Relaxed crystal structures

La3CrAs5 (P63/mcm), relaxed in r2SCAN+rVV10:
{"group": "P6_3/mcm", "cell": {"a": 9.005, "c": 5.852}, "sites": [["La", "6g", 0.6235, 0, 0.25], ["Cr", "2b", 0, 0, 0], ["As", "4d", "1/3", "2/3", 0], ["As", "6g", 0.2374, 0, 0.25]]}

Ba3CrTe5 (P63/mcm), relaxed in r2SCAN+rVV10:
{"group": "P6_3/mcm", "cell": {"a": 10.086, "c": 6.829}, "sites": [["Ba", "6g", 0.6148, 0, 0.25], ["Cr", "2b", 0, 0, 0], ["Te", "4d", "1/3", "2/3", 0], ["Te", "6g", 0.2234, 0, 0.25]]}

KBa2CrTe5 (Cmcm), relaxed in r2SCAN+rVV10:
{"group": "Cmcm", "cell": {"a": 18.622, "b": 10.114, "c": 6.417}, "sites": [["K", "4c", 0, 0.4032, 0.25], ["Ba", "8g", 0.1802, 0.8173, 0.25], ["Cr", "4a", 0, 0, 0], ["Te", "4c", 0, 0.777, 0.25], ["Te", "8e", 0.3234, 0, 0], ["Te", "8g", 0.1038, 0.1214, 0.25]]}

KBa2CrTe5 (Amm2), relaxed in r2SCAN+rVV10:
{"group": "Amm2", "cell": {"a": 6.405, "b": 17.646, "c": 10.536}, "sites": [["Cr", "4c", 0.2546, 0, 0], ["Ba", "2a", 0, 0, 0.3617], ["Ba", "4d", 0, 0.1937, 0.8088], ["Te", "2a", 0, 0, 0.7836], ["Te", "4d", 0, 0.1117, 0.1013], ["Ba", "2b", 0.5, 0, 0.6355], ["K", "4e", 0.5, 0.1913, 0.1923], ["Te", "2b", 0.5, 0, 0.2159], ["Te", "4e", 0.5, 0.1144, 0.895], ["Te", "8f", 0.2456, 0.3375, 0.0024]]}

CsBa2CrTe5 (Amm2), relaxed in r2SCAN+rVV10:
{"group": "Amm2", "cell": {"a": 6.596, "b": 17.872, "c": 10.812}, "sites": [["Cr", "4c", 0.2548, 0, 0], ["Ba", "2a", 0, 0, 0.35], ["Ba", "4d", 0, 0.1899, 0.8161], ["Te", "2a", 0, 0, 0.7889], ["Te", "4d", 0, 0.1099, 0.0979], ["Ba", "2b", 0.5, 0, 0.6412], ["Cs", "4e", 0.5, 0.1995, 0.1991], ["Te", "2b", 0.5, 0, 0.2095], ["Te", "4e", 0.5, 0.1127, 0.8923], ["Te", "8f", 0.2154, 0.3439, 1.0067]]}

CsCr3Te3 (P63/m), relaxed in r2SCAN+rVV10:
{"group": "P6_3/m", "cell": {"a": 10.046, "c": 4.708}, "sites": [["Cs", "2c", "1/3", "2/3", 0.25], ["Cr", "6h", 0.0294, 0.1875, 0.25], ["Te", "6h", 0.3385, 0.2854, 0.25]]}

CsCrBr3 (C2/c), relaxed in r2SCAN+U:
{"group": "C2/c", "cell": {"a": 7.723, "b": 13.096, "c": 6.574, "beta": 88.88}, "sites": [["Cs", "4e", 0, 0.663, 0.25], ["Cr", "4a", 0, 0, 0], ["Br", "4e", 0, 0.1536, 0.25], ["Br", "8f", 0.2431, 0.9158, 0.2889]]}

Cs3Cr3Te4 (P63/m), relaxed in r2SCAN+rVV10:
{"group": "P6_3/m", "cell": {"a": 13.157, "c": 4.87}, "sites": [["Cs", "6h", 0.4826, 0.1135, 0.25], ["Cr", "6h", 0.0244, 0.1467, 0.25], ["Te", "6h", 0.2576, 0.2151, 0.25], ["Te", "2c", "1/3", "2/3", 0.25]]}

Cs2Cr3SbTe2 (Amm2), relaxed in r2SCAN:
{"group": "Amm2", "cell": {"a": 4.797, "b": 11.213, "c": 19.775}, "sites": [["Cs", "2a", 0, 0, 0.459], ["Cs", "4d", 0, 0.1888, 0.266], ["Cs", "2b", 0.5, 0, 0.6709], ["Cr", "2b", 0.5, 0, 0.9043], ["Cr", "4e", 0.5, 0.1365, 0.0423], ["Cr", "2a", 0, 0, 0.0877], ["Cr", "4d", 0, 0.1346, 0.9516], ["Sb", "2b", 0.5, 0, 0.1582], ["Sb", "2a", 0, 0, 0.8344], ["Te", "4e", 0.5, 0.246, 0.9134], ["Te", "4d", 0, 0.2477, 0.0807]]}

Cs2CrTe2 (Ibam), relaxed in r2SCAN:
{"group": "Ibam", "cell": {"a": 7.896, "b": 15.503, "c": 7.232}, "sites": [["Cs", "8j", 0.1664, 0.3564, 0], ["Cr", "4a", 0, 0, 0.25], ["Te", "8j", 0.1684, 0.1024, 0]]}
